Relaxed structures from a DFT study of interstitial H in amorphous In-Ga-Zn oxide (In:Ga:Zn = 1:2:1)

They can include metastable forms and reference structures, such as a clean host or a free molecule. Learned potentials proposed many of the starting structures, and made any amorphous part.

A periodic cell (Ga36HIn18O99Zn18, charge +1), relaxed in HSE06:
172
Lattice="12.8828 0 0 0 12.8828 0 0 0 12.8828" pbc="T T T"
O 11.227 0.101 0.087
O 3.699 5.668 0.276
O 3.339 2.665 0.583
Ga 1.173 9.234 0.602
O 12.759 5.23 0.84
O 9.397 6.867 0.827
Zn 4.798 1.342 0.922
Ga 4.597 7.284 0.855
In 1.745 6.307 0.979
In 8.237 10.388 1.043
O 6.385 6.689 1.089
In 11.003 8.147 1.211
O 10.287 10.121 1.152
Ga 9.357 3.835 1.318
O 8.815 2.034 1.355
Ga 6.214 4.823 1.432
Ga 2.319 11.994 1.421
O 2.405 10.186 1.548
Zn 12.223 1.018 1.553
O 0.247 8.11 1.735
Ga 5.203 11.102 1.659
O 4.035 12.519 1.904
O 3.175 7.5 1.996
O 7.89 4.634 2.133
O 6.935 11.663 2.051
O 1.037 0.115 2.217
Zn 8.181 6.892 2.337
Zn 3.308 3.762 2.38
O 5.193 9.452 2.408
O 5.955 1.658 2.456
Ga 12.554 4.424 2.539
O 10.657 3.928 2.615
O 1.754 4.92 2.643
Ga 7.743 1.592 2.79
O 4.994 4.742 2.831
O 8.023 8.959 2.751
O 12.851 2.593 2.852
H 7.248 12.008 2.931
Zn 3.321 9.113 2.99
O 11.134 0.437 3.253
O 11.085 8.023 3.326
Ga 1.392 1.575 3.419
Ga 12.841 8.564 3.532
O 3.057 2.244 3.558
Ga 6.418 9.005 3.817
O 8.089 0.046 3.876
Zn 12.593 11.963 3.866
Zn 4.714 1.313 3.956
In 10.746 2.354 4.043
O 0.521 10.239 3.981
O 12.391 5.423 4.094
O 8.854 6.426 4.053
O 10.654 10.81 4.053
O 8.514 2.605 4.179
Zn 8.281 4.514 4.248
Ga 5.189 5.71 4.397
O 5.418 7.547 4.435
In 9.588 9.099 4.365
Ga 9.81 12.335 4.411
In 1.56 5.734 4.56
Zn 10.756 6.186 4.681
O 1.118 7.735 4.703
O 0.809 0.602 4.843
O 3.386 9.583 4.864
O 6.013 10.564 4.851
O 3.904 12.716 5.265
O 6.681 5.129 5.354
O 3.563 5.834 5.357
O 7.745 8.777 5.402
O 5.718 1.915 5.595
Ga 4.37 10.966 5.603
O 9.993 0.808 5.692
In 7.808 1.082 5.831
O 1.464 4.053 5.811
In 1.406 9.568 5.821
O 11.41 2.949 5.9
Ga 2.137 0.247 6.033
O 10.278 7.777 5.966
O 9.442 4.983 6.091
In 8.204 6.747 6.081
In 4.012 7.801 6.126
O 8.964 11.277 6.113
Ga 7.285 10.566 6.201
Zn 6.434 3.582 6.576
O 1.523 11.537 6.606
Ga 0.036 3.552 6.789
O 6.507 12.487 6.78
Ga 4.906 0.781 6.871
In 3.101 3.595 6.926
Ga 11.307 1.229 7.025
O 3.095 1.491 7.034
O 12.573 9.45 7.046
O 7.848 2.511 7.34
O 2.657 8.785 7.34
O 0.236 1.779 7.446
Ga 10.114 3.953 7.432
Ga 11.046 8.535 7.42
O 4.353 10.932 7.441
O 4.898 4.047 7.593
O 5.37 7.224 7.56
O 11.402 12.322 7.589
O 11.915 4.743 7.789
Ga 9.753 11.476 7.781
O 6.99 9.957 7.901
In 0.122 11.172 8.122
O 10.373 2.261 8.234
O 8.028 7.072 8.156
Ga 6.619 8.267 8.407
O 10.184 9.819 8.484
O 1.88 3.839 8.636
Zn 5.222 5.564 8.674
Ga 3.192 10.093 8.707
O 5.155 0.754 8.781
In 5.944 11.62 8.769
O 11.159 7.407 8.897
O 8.762 12.499 8.949
O 9.42 4.48 9.134
In 8.579 1.696 9.164
Ga 12.09 5.877 9.212
In 1.041 1.886 9.32
O 1.852 11.291 9.251
Ga 8.308 5.859 9.524
O 0.933 6.442 9.664
Ga 2.251 5.123 9.888
O 6.683 5.113 9.933
O 3.846 6.017 10.006
O 2.855 8.686 9.979
O 5.955 8.323 10.108
O 4.44 10.752 10.103
Ga 4.401 1.566 10.24
O 0.068 9.505 10.167
O 12.801 0.102 10.28
O 12.396 2.798 10.426
In 10.927 8.916 10.377
O 2.591 1.371 10.514
Ga 1.207 8.097 10.479
O 6.933 11.194 10.545
O 4.57 3.357 10.638
Zn 10.399 3.553 10.575
Ga 4.247 7.699 10.608
O 7.307 2.111 10.704
Zn 8.828 11.525 10.676
O 11.566 5.264 10.872
Ga 6.407 3.64 10.989
O 10.049 1.661 11.076
O 8.822 6.703 11.052
In 0.915 11.377 11.076
O 10.474 10.74 11.187
Ga 11.837 1.188 11.408
Ga 5.982 9.742 11.454
O 2.013 4.355 11.551
Zn 3.936 11.856 11.578
O 4.983 0.726 11.857
Zn 6.621 12.612 11.945
In 0.015 4.016 12.068
Ga 10.281 6.111 12.07
O 11.284 7.731 12.065
Ga 3.84 4.054 12.26
O 1.546 7.866 12.307
O 4.686 8.349 12.262
Zn 2.034 1.535 12.399
O 7.497 9.216 12.442
Zn 7.715 7.348 12.514
O 2.266 12.346 12.458
O 9.947 4.306 12.55
O 8.376 12.19 12.595
Zn 9.284 0.984 12.723
O 5.36 11.054 12.721
O 0.151 1.989 12.8
O 5.845 3.948 12.768
O 0.069 10.584 12.833
Ga 11.163 11.159 12.828

A periodic cell (Ga36HIn18O99Zn18, charge +1), relaxed in r2SCAN:
172
Lattice="12.8828 0 0 0 12.8828 0 0 0 12.8828" pbc="T T T"
O 0.015 10.345 0.036
Ga 11.101 11.114 0.04
O 9.337 12.005 0.217
O 0.396 2.228 0.335
O 3.365 2.575 0.639
O 3.593 5.423 0.587
H 9.167 12.881 0.632
O 8.065 1.377 0.746
Ga 1.205 9.147 0.736
O 12.641 5.256 0.892
Zn 4.728 1.217 1.029
In 1.685 6.249 1.037
O 9.533 6.444 1.009
Ga 4.619 7.002 1.034
O 10.331 9.785 1.076
In 8.285 10.297 1.098
In 11.113 7.889 1.241
O 6.786 11.73 1.216
Zn 12.213 1.006 1.399
Ga 5.149 10.958 1.413
Ga 9.47 4.611 1.457
Ga 2.263 11.971 1.514
Ga 6.197 4.662 1.577
O 6.352 6.54 1.586
O 2.341 10.164 1.712
O 4.024 12.399 1.843
O 0.314 7.942 1.871
O 3.168 7.509 2.009
O 7.841 4.121 2.108
Zn 8.062 7.16 2.289
O 0.911 0.013 2.362
Zn 3.227 3.685 2.396
O 5.241 9.468 2.461
Ga 7.622 1.462 2.56
O 5.798 1.664 2.571
Ga 12.591 4.462 2.638
O 10.751 0.777 2.681
O 10.647 4.134 2.726
O 1.691 4.886 2.728
O 8.068 9.095 2.848
O 4.935 4.562 2.956
Zn 3.374 9.104 3.036
O 12.738 2.668 3.17
O 11.053 8.05 3.415
Ga 1.238 1.53 3.526
O 2.903 2.214 3.639
Ga 12.864 8.387 3.692
O 8.059 12.818 3.681
O 8.729 6.357 3.895
Ga 6.405 9.04 3.887
O 10.825 11.016 3.867
Ga 9.872 12.527 3.899
Zn 4.556 1.209 4.006
In 10.693 2.441 3.988
Zn 12.715 11.782 3.954
O 8.42 2.481 4.054
O 0.553 10.062 4.138
Zn 8.157 4.431 4.162
O 12.388 5.547 4.153
Ga 5.14 5.68 4.407
O 5.415 7.521 4.449
In 9.666 9.34 4.508
Zn 10.646 6.223 4.551
In 1.571 5.679 4.677
O 0.579 0.516 4.941
O 3.365 9.535 4.922
O 5.948 10.582 4.929
O 3.525 12.607 4.905
O 1.136 7.661 4.959
O 6.622 5.047 5.354
O 7.683 8.766 5.407
O 10.098 0.744 5.464
O 3.565 5.839 5.455
Ga 4.267 11.045 5.522
In 7.781 0.977 5.587
O 5.584 1.679 5.721
O 1.398 3.981 5.892
O 9.356 4.986 5.919
Ga 2.041 0.146 6.032
O 11.221 3.022 5.964
In 8.129 6.749 5.973
O 10.24 7.813 5.969
In 1.421 9.526 6.012
O 9.066 10.981 6.046
In 4.076 7.841 6.143
Ga 7.265 10.602 6.235
Zn 6.315 3.428 6.448
Ga 12.789 3.553 6.823
O 1.433 11.503 6.771
O 6.766 12.461 6.813
Ga 11.331 1.071 6.912
In 3.049 3.434 6.973
Ga 4.851 0.555 7.103
O 3.022 1.314 7.145
O 7.992 2.54 7.111
Ga 9.636 3.629 7.091
O 12.609 9.361 7.258
O 4.319 11.559 7.327
O 0.162 1.776 7.448
Ga 11.009 8.487 7.473
O 2.967 9.043 7.48
O 4.877 3.933 7.574
O 5.461 7.25 7.557
O 11.37 12.211 7.556
Ga 9.744 11.364 7.736
O 6.947 10.008 7.963
O 12.068 4.635 8.104
O 8.112 7.083 8.109
O 10.369 2.095 8.198
Ga 6.715 8.277 8.425
In 0.139 11.134 8.374
Zn 5.161 5.553 8.493
O 10.131 9.752 8.545
O 1.937 3.72 8.753
Ga 3.417 10.336 8.795
O 5.429 0.908 8.906
O 9.323 4.301 8.885
In 6.468 11.859 8.938
O 8.645 12.436 8.859
O 11.108 7.367 8.973
In 8.522 1.705 9.117
In 1.155 1.716 9.274
Ga 12.239 6.007 9.297
Ga 8.331 5.747 9.371
Zn 11.069 3.515 9.511
O 2.014 11.313 9.506
O 1.065 6.532 9.719
O 6.611 5.199 9.777
Ga 2.289 5.08 9.938
O 3.85 6.035 9.873
O 12.785 12.784 9.948
O 4.824 10.946 9.96
O 6.102 8.437 10.169
O 3.096 8.837 10.2
O 0.139 9.499 10.197
Ga 4.479 1.512 10.387
In 10.961 8.935 10.445
O 12.381 2.473 10.549
Ga 1.41 8.195 10.545
O 2.649 1.282 10.595
Ga 4.396 7.64 10.619
O 4.538 3.339 10.691
O 7.503 2.482 10.763
O 11.556 5.1 10.814
O 9.784 1.098 10.937
Zn 9.102 11.967 10.865
Ga 6.316 3.859 10.975
O 7.168 11.671 11.013
Ga 11.595 0.827 11.061
O 8.65 6.451 11.054
O 10.617 10.825 11.132
In 0.816 11.397 11.282
Ga 6.163 10.057 11.389
O 1.967 4.366 11.607
Zn 3.92 11.845 11.551
Ga 10.191 5.933 11.938
Zn 7.144 7.385 11.878
O 5.063 0.631 11.963
O 11.15 7.557 12.027
Zn 8.886 2.416 12.218
In 12.811 3.914 12.155
O 5.189 7.376 12.231
Ga 3.789 3.977 12.349
O 1.603 7.829 12.375
O 7.522 9.205 12.383
Zn 2.004 1.503 12.483
O 2.234 12.346 12.544
Zn 6.9 0.085 12.576
O 9.869 4.085 12.611
O 4.765 10.414 12.562
O 11.964 12.786 12.625
O 5.817 4.094 12.758

A periodic cell (Ga36HIn18O99Zn18, charge +1), relaxed in HSE06:
172
Lattice="12.8828 0 0 0 12.8828 0 0 0 12.8828" pbc="T T T"
O 0.014 10.363 0.014
Ga 11.092 11.119 0.029
O 9.307 11.993 0.194
O 0.387 2.217 0.305
O 3.364 2.571 0.636
O 3.573 5.415 0.575
H 9.132 12.863 0.612
Ga 1.181 9.151 0.723
O 8.073 1.361 0.758
O 12.681 5.236 0.9
Zn 4.72 1.215 1.033
O 9.553 6.445 1.024
Ga 4.611 6.977 1.008
In 1.687 6.262 1.06
O 10.335 9.807 1.09
In 8.287 10.284 1.094
In 11.095 7.91 1.241
O 6.794 11.712 1.216
Zn 12.222 1.008 1.414
Ga 5.156 10.953 1.404
Ga 9.484 4.614 1.466
O 6.366 6.548 1.528
Ga 2.259 11.959 1.487
Ga 6.212 4.672 1.562
O 2.32 10.158 1.7
O 4.018 12.384 1.799
O 0.291 7.956 1.864
O 3.182 7.504 1.996
O 7.849 4.153 2.115
O 0.933 0.019 2.349
Zn 8.062 7.15 2.304
Zn 3.236 3.703 2.403
O 5.244 9.495 2.482
Ga 7.627 1.444 2.571
O 5.808 1.648 2.57
Ga 12.606 4.458 2.646
O 10.782 0.77 2.738
O 10.665 4.113 2.717
O 1.702 4.907 2.751
O 8.069 9.093 2.844
O 4.949 4.597 2.935
Zn 3.379 9.108 3.014
O 12.757 2.666 3.168
O 11.047 8.065 3.412
Ga 1.256 1.526 3.515
O 2.913 2.22 3.632
Ga 12.853 8.404 3.686
O 8.068 12.822 3.709
O 8.739 6.358 3.908
Ga 6.42 9.051 3.89
O 10.816 11.018 3.904
Ga 9.877 12.535 3.94
Zn 4.567 1.221 4.016
In 10.704 2.447 3.997
O 8.434 2.476 4.05
Zn 12.72 11.785 3.962
O 0.555 10.064 4.14
Zn 8.158 4.43 4.172
O 12.389 5.534 4.159
Ga 5.146 5.697 4.402
O 5.455 7.529 4.455
In 9.67 9.342 4.519
Zn 10.659 6.24 4.557
In 1.563 5.693 4.691
O 0.613 0.516 4.931
O 3.371 9.524 4.912
O 3.545 12.586 4.873
O 1.095 7.663 4.961
O 5.964 10.569 4.951
O 6.619 5.049 5.348
O 3.561 5.899 5.41
O 7.714 8.77 5.406
O 10.087 0.752 5.499
Ga 4.275 11.032 5.506
In 7.787 0.986 5.6
O 5.61 1.665 5.721
O 1.398 4.025 5.937
O 9.347 4.985 5.927
Ga 2.075 0.121 6.001
O 11.217 3.025 5.972
In 8.151 6.756 5.971
O 10.258 7.825 5.977
In 1.425 9.514 6.004
In 4.091 7.852 6.13
O 9.073 10.981 6.069
Ga 7.277 10.608 6.248
Zn 6.302 3.428 6.445
O 1.435 11.495 6.737
Ga 12.778 3.564 6.833
O 6.776 12.464 6.825
Ga 11.319 1.09 6.937
In 3.019 3.392 7.002
Ga 4.872 0.54 7.096
O 3.048 1.299 7.099
O 7.985 2.539 7.124
Ga 9.618 3.635 7.102
O 12.62 9.379 7.258
O 4.317 11.561 7.301
O 0.152 1.794 7.47
O 4.839 3.963 7.52
Ga 11.028 8.498 7.478
O 2.974 9.049 7.458
O 5.437 7.273 7.572
O 11.368 12.231 7.583
Ga 9.749 11.368 7.751
O 6.951 10.01 7.968
O 12.074 4.638 8.124
O 8.089 7.076 8.103
O 10.355 2.113 8.208
In 0.147 11.156 8.339
Ga 6.709 8.282 8.424
Zn 5.148 5.555 8.479
O 10.149 9.757 8.549
O 1.934 3.699 8.773
Ga 3.405 10.334 8.778
O 5.419 0.891 8.905
O 9.326 4.326 8.881
In 6.457 11.849 8.941
O 8.64 12.438 8.865
O 11.131 7.382 8.976
In 8.526 1.693 9.121
In 1.113 1.734 9.309
Ga 12.235 6.008 9.313
Ga 8.311 5.748 9.372
Zn 11.056 3.533 9.523
O 1.982 11.292 9.47
O 1.061 6.519 9.733
O 6.601 5.177 9.756
Ga 2.287 5.075 9.937
O 3.84 6.033 9.864
O 4.801 10.948 9.939
O 12.783 12.79 9.977
O 6.096 8.446 10.166
O 3.086 8.825 10.188
O 0.145 9.48 10.211
Ga 4.468 1.499 10.383
In 10.98 8.939 10.444
O 2.64 1.277 10.575
O 12.357 2.479 10.562
Ga 4.393 7.639 10.597
Ga 1.411 8.181 10.553
O 7.514 2.493 10.748
O 4.542 3.319 10.699
O 11.558 5.111 10.837
O 9.782 1.097 10.935
Zn 9.099 11.96 10.861
Ga 6.311 3.851 10.966
O 7.158 11.645 10.998
Ga 11.591 0.831 11.089
O 8.625 6.425 11.065
O 10.61 10.812 11.133
In 0.819 11.376 11.251
Ga 6.176 10.034 11.39
O 1.971 4.343 11.592
Zn 3.938 11.831 11.558
Ga 10.175 5.936 11.944
Zn 7.131 7.368 11.915
O 5.065 0.624 11.956
O 11.109 7.572 12.034
Zn 8.879 2.411 12.222
In 12.829 3.919 12.158
O 5.167 7.37 12.211
Ga 3.785 3.966 12.347
O 1.589 7.825 12.384
O 7.524 9.19 12.395
Zn 2.006 1.492 12.473
O 2.226 12.323 12.516
Zn 6.899 0.06 12.576
O 9.849 4.093 12.618
O 4.785 10.401 12.555
O 5.817 4.104 12.747
O 11.915 12.799 12.657

A periodic cell (Ga36HIn18O99Zn18, charge +1), relaxed in r2SCAN:
172
Lattice="12.8828 0 0 0 12.8828 0 0 0 12.8828" pbc="T T T"
O 11.267 0.105 0.105
O 3.662 5.634 0.269
O 3.322 2.665 0.565
Ga 1.18 9.232 0.61
O 12.702 5.218 0.824
O 9.384 6.851 0.825
Ga 4.594 7.221 0.814
Zn 4.801 1.375 0.906
In 1.706 6.325 0.995
O 6.383 6.639 1.061
In 8.184 10.436 1.078
In 11.011 8.118 1.192
O 10.299 10.157 1.207
Ga 9.257 3.643 1.336
O 8.724 1.827 1.368
Ga 6.211 4.762 1.433
Ga 2.348 12.003 1.431
Zn 12.269 1.015 1.554
O 2.358 10.197 1.605
O 0.276 8.086 1.748
Ga 5.3 11.253 1.66
O 6.987 12.014 1.791
O 4.032 12.577 1.916
O 3.204 7.515 1.976
O 7.885 4.61 2.14
O 1.077 0.129 2.272
Zn 3.289 3.795 2.319
Zn 8.141 6.8 2.306
O 5.24 9.597 2.408
Ga 7.566 0.869 2.511
O 5.92 1.681 2.457
Ga 12.471 4.386 2.514
O 10.625 3.801 2.559
O 1.716 4.916 2.625
O 7.959 8.924 2.706
O 12.84 2.556 2.833
O 4.967 4.738 2.806
H 10.46 10.613 2.802
Zn 3.393 9.137 2.95
O 11.079 7.997 3.287
O 11.188 0.278 3.366
Ga 1.443 1.66 3.44
Ga 12.817 8.54 3.544
O 3.092 2.342 3.59
Ga 6.383 9.011 3.817
O 10.296 10.633 3.776
Zn 12.835 12.101 3.884
Zn 4.727 1.365 3.968
O 0.339 10.259 4.05
O 8.118 12.831 4.019
In 10.676 2.258 4.062
O 12.33 5.389 4.078
O 8.827 6.444 4.056
O 8.571 2.57 4.207
Zn 8.248 4.434 4.208
O 5.312 7.548 4.348
In 9.45 8.796 4.347
Ga 5.142 5.697 4.37
Ga 9.809 12.245 4.512
In 1.509 5.703 4.557
O 1.121 7.731 4.699
Zn 10.706 6.002 4.837
O 3.349 9.629 4.829
O 0.883 0.691 4.877
O 6 10.577 4.851
O 6.648 5.117 5.32
O 3.911 12.765 5.288
O 3.535 5.784 5.382
O 7.628 8.705 5.413
O 5.698 1.969 5.637
Ga 4.356 10.992 5.583
In 7.829 1.226 5.731
O 10.016 0.707 5.79
O 1.429 3.978 5.758
In 1.387 9.579 5.82
O 11.373 2.908 5.922
O 10.257 7.682 5.991
Ga 2.141 0.274 6.124
O 9.417 4.966 6.087
In 8.075 6.669 6.102
In 4.005 7.808 6.096
O 9.111 11.069 6.053
Ga 7.305 10.652 6.157
Zn 6.444 3.61 6.616
O 1.461 11.552 6.606
O 6.615 12.513 6.746
Ga 0.019 3.508 6.797
Ga 4.937 0.768 6.879
In 3.125 3.621 6.858
O 12.553 9.386 7.048
Ga 11.329 1.164 7.079
O 3.115 1.497 7.128
O 7.962 2.636 7.318
O 2.689 8.815 7.334
O 0.258 1.72 7.434
Ga 10.034 3.853 7.411
Ga 11.016 8.475 7.43
O 4.366 11.015 7.428
O 5.443 7.211 7.474
O 4.907 4.054 7.622
O 11.406 12.256 7.656
O 11.886 4.703 7.775
Ga 9.759 11.409 7.776
O 7.039 9.985 7.86
O 8.055 7.086 8.17
In 0.111 11.079 8.191
O 10.403 2.206 8.29
Ga 6.646 8.297 8.369
O 10.159 9.755 8.509
O 1.875 3.838 8.576
Zn 5.251 5.593 8.661
Ga 3.231 10.125 8.705
O 5.271 0.779 8.774
In 6.022 11.633 8.767
O 11.132 7.342 8.908
O 8.712 12.435 8.904
In 8.571 1.647 9.143
O 9.421 4.466 9.129
Ga 12.053 5.804 9.22
In 1.119 1.851 9.295
O 1.882 11.302 9.255
Ga 8.337 5.868 9.53
O 0.899 6.412 9.675
Ga 2.248 5.112 9.838
O 6.689 5.158 9.95
O 3.838 6.025 9.954
O 2.843 8.703 9.974
O 5.941 8.34 10.059
O 0.049 9.492 10.129
O 4.463 10.773 10.078
Ga 4.479 1.557 10.237
O 12.835 0.069 10.274
O 12.447 2.769 10.395
In 10.895 8.836 10.396
O 2.664 1.324 10.508
Ga 1.196 8.082 10.461
O 4.595 3.362 10.605
Zn 10.373 3.506 10.567
Ga 4.241 7.7 10.573
O 6.952 11.153 10.563
Zn 8.85 11.462 10.636
O 7.335 2.127 10.697
O 11.521 5.195 10.896
O 10.086 1.615 11.039
Ga 6.432 3.658 10.978
O 8.858 6.729 11.053
In 0.941 11.343 11.092
O 10.501 10.695 11.177
Ga 11.882 1.175 11.387
O 2.031 4.318 11.494
Ga 5.981 9.723 11.461
Zn 3.941 11.874 11.548
O 5.042 0.719 11.865
In 0.039 3.991 12.05
Zn 6.655 12.544 12.025
Ga 10.252 6.029 12.122
O 11.319 7.654 12.077
Ga 3.834 4.038 12.222
O 4.702 8.309 12.238
O 1.546 7.871 12.296
Zn 2.062 1.517 12.374
Zn 7.717 7.345 12.513
O 7.502 9.212 12.462
O 8.484 12.141 12.503
O 2.277 12.344 12.47
O 9.811 4.217 12.557
Zn 9.3 0.976 12.659
O 5.307 11.027 12.704
O 0.192 1.97 12.796
O 5.834 3.906 12.762
O 0.053 10.562 12.84
Ga 11.15 11.168 12.811

A periodic cell (Ga36HIn18O99Zn18, charge +1), relaxed in HSE06:
172
Lattice="12.8828 0 0 0 12.8828 0 0 0 12.8828" pbc="T T T"
O 11.26 0.105 0.122
O 3.647 5.614 0.281
O 3.318 2.657 0.558
Ga 1.162 9.232 0.603
O 12.736 5.203 0.839
O 9.383 6.861 0.828
Ga 4.587 7.197 0.797
Zn 4.777 1.358 0.896
In 1.709 6.328 1.011
O 6.375 6.631 1.063
In 8.186 10.424 1.069
In 10.994 8.133 1.184
O 10.29 10.166 1.207
O 8.72 1.821 1.376
Ga 9.266 3.632 1.35
Ga 6.218 4.76 1.427
Ga 2.338 11.988 1.407
Zn 12.277 1.025 1.56
O 2.336 10.19 1.602
Ga 5.307 11.247 1.644
O 0.253 8.096 1.739
O 7.002 11.976 1.81
O 4.025 12.553 1.872
O 3.209 7.515 1.96
O 7.892 4.607 2.133
O 1.084 0.12 2.262
Zn 3.298 3.81 2.324
Zn 8.155 6.796 2.315
O 5.922 1.646 2.434
O 5.245 9.616 2.424
Ga 7.559 0.836 2.489
Ga 12.487 4.377 2.524
O 10.648 3.765 2.556
O 1.731 4.933 2.644
O 7.961 8.915 2.708
O 12.874 2.556 2.825
O 4.989 4.739 2.811
H 10.436 10.621 2.807
Zn 3.404 9.138 2.933
O 11.068 8.018 3.271
O 11.194 0.291 3.4
Ga 1.462 1.647 3.422
Ga 12.804 8.55 3.533
O 3.105 2.333 3.566
Ga 6.396 9.017 3.82
O 10.262 10.645 3.774
Zn 12.848 12.108 3.889
Zn 4.746 1.386 3.966
O 8.128 12.867 4.021
In 10.67 2.262 4.081
O 12.339 5.382 4.082
O 8.846 6.432 4.065
O 0.322 10.257 4.06
Zn 8.238 4.447 4.211
O 8.597 2.601 4.253
In 9.456 8.797 4.342
Ga 5.15 5.716 4.367
O 5.342 7.56 4.358
Ga 9.807 12.259 4.521
In 1.514 5.717 4.562
O 1.093 7.732 4.687
O 3.357 9.615 4.823
O 0.924 0.689 4.868
Zn 10.722 6.005 4.855
O 6.02 10.562 4.87
O 6.653 5.135 5.327
O 3.534 5.838 5.341
O 3.943 12.74 5.276
O 7.66 8.702 5.418
O 5.713 1.956 5.625
Ga 4.37 10.969 5.579
In 7.839 1.239 5.736
O 10.012 0.715 5.804
O 1.443 4.032 5.805
In 1.394 9.561 5.803
O 11.393 2.913 5.919
O 10.281 7.703 5.987
Ga 2.193 0.247 6.085
O 9.437 4.985 6.124
In 8.102 6.675 6.101
In 4.009 7.809 6.09
O 9.115 11.093 6.068
Ga 7.32 10.656 6.173
Zn 6.425 3.609 6.604
O 1.495 11.539 6.571
Ga 0.022 3.521 6.801
O 6.615 12.508 6.76
Ga 4.965 0.759 6.868
In 3.099 3.577 6.904
O 12.571 9.399 7.048
Ga 11.324 1.194 7.081
O 3.14 1.479 7.09
O 7.899 2.599 7.34
O 2.681 8.807 7.314
Ga 10.072 3.899 7.448
Ga 11.035 8.491 7.43
O 4.361 10.979 7.419
O 0.248 1.75 7.458
O 5.41 7.235 7.495
O 4.879 4.086 7.577
O 11.427 12.281 7.646
O 11.897 4.712 7.798
Ga 9.782 11.431 7.778
O 7.033 9.982 7.863
In 0.133 11.111 8.126
O 8.032 7.07 8.164
O 10.379 2.229 8.277
Ga 6.641 8.296 8.364
O 10.19 9.776 8.505
O 1.874 3.824 8.607
Zn 5.228 5.597 8.651
Ga 3.21 10.108 8.691
O 5.241 0.754 8.772
In 5.98 11.609 8.759
O 11.149 7.364 8.912
O 8.758 12.453 8.916
In 8.56 1.651 9.131
O 9.428 4.482 9.15
Ga 12.049 5.819 9.243
O 1.853 11.281 9.239
In 1.072 1.869 9.323
Ga 8.31 5.858 9.532
O 0.899 6.407 9.691
Ga 2.245 5.109 9.853
O 6.672 5.127 9.92
O 3.832 6.018 9.968
O 2.845 8.681 9.957
O 5.945 8.341 10.056
O 4.437 10.762 10.063
Ga 4.449 1.541 10.227
O 0.069 9.48 10.158
O 12.827 0.092 10.299
O 12.425 2.787 10.421
In 10.933 8.863 10.39
O 2.637 1.327 10.491
Ga 1.209 8.072 10.475
O 6.941 11.144 10.535
O 4.585 3.338 10.611
Zn 10.351 3.52 10.61
Ga 4.248 7.699 10.56
Zn 8.845 11.467 10.631
O 7.347 2.136 10.69
O 11.523 5.212 10.917
Ga 6.416 3.645 10.968
O 10.083 1.624 11.058
O 8.814 6.681 11.072
In 0.912 11.346 11.07
O 10.491 10.691 11.191
Ga 11.869 1.187 11.41
O 2.024 4.308 11.499
Ga 5.994 9.711 11.454
Zn 3.937 11.851 11.549
O 5.024 0.703 11.845
Zn 6.64 12.531 11.98
In 0.04 4 12.061
Ga 10.232 6.037 12.122
O 11.275 7.674 12.074
Ga 3.827 4.026 12.224
O 4.715 8.285 12.227
O 1.545 7.866 12.308
Zn 2.051 1.508 12.362
O 2.261 12.32 12.447
Zn 7.703 7.342 12.525
O 7.505 9.211 12.462
O 8.458 12.14 12.496
O 9.827 4.224 12.583
Zn 9.294 0.962 12.666
O 5.831 3.923 12.75
O 5.318 11.012 12.691
O 0.186 1.975 12.794
O 0.047 10.565 12.827
Ga 11.149 11.172 12.816
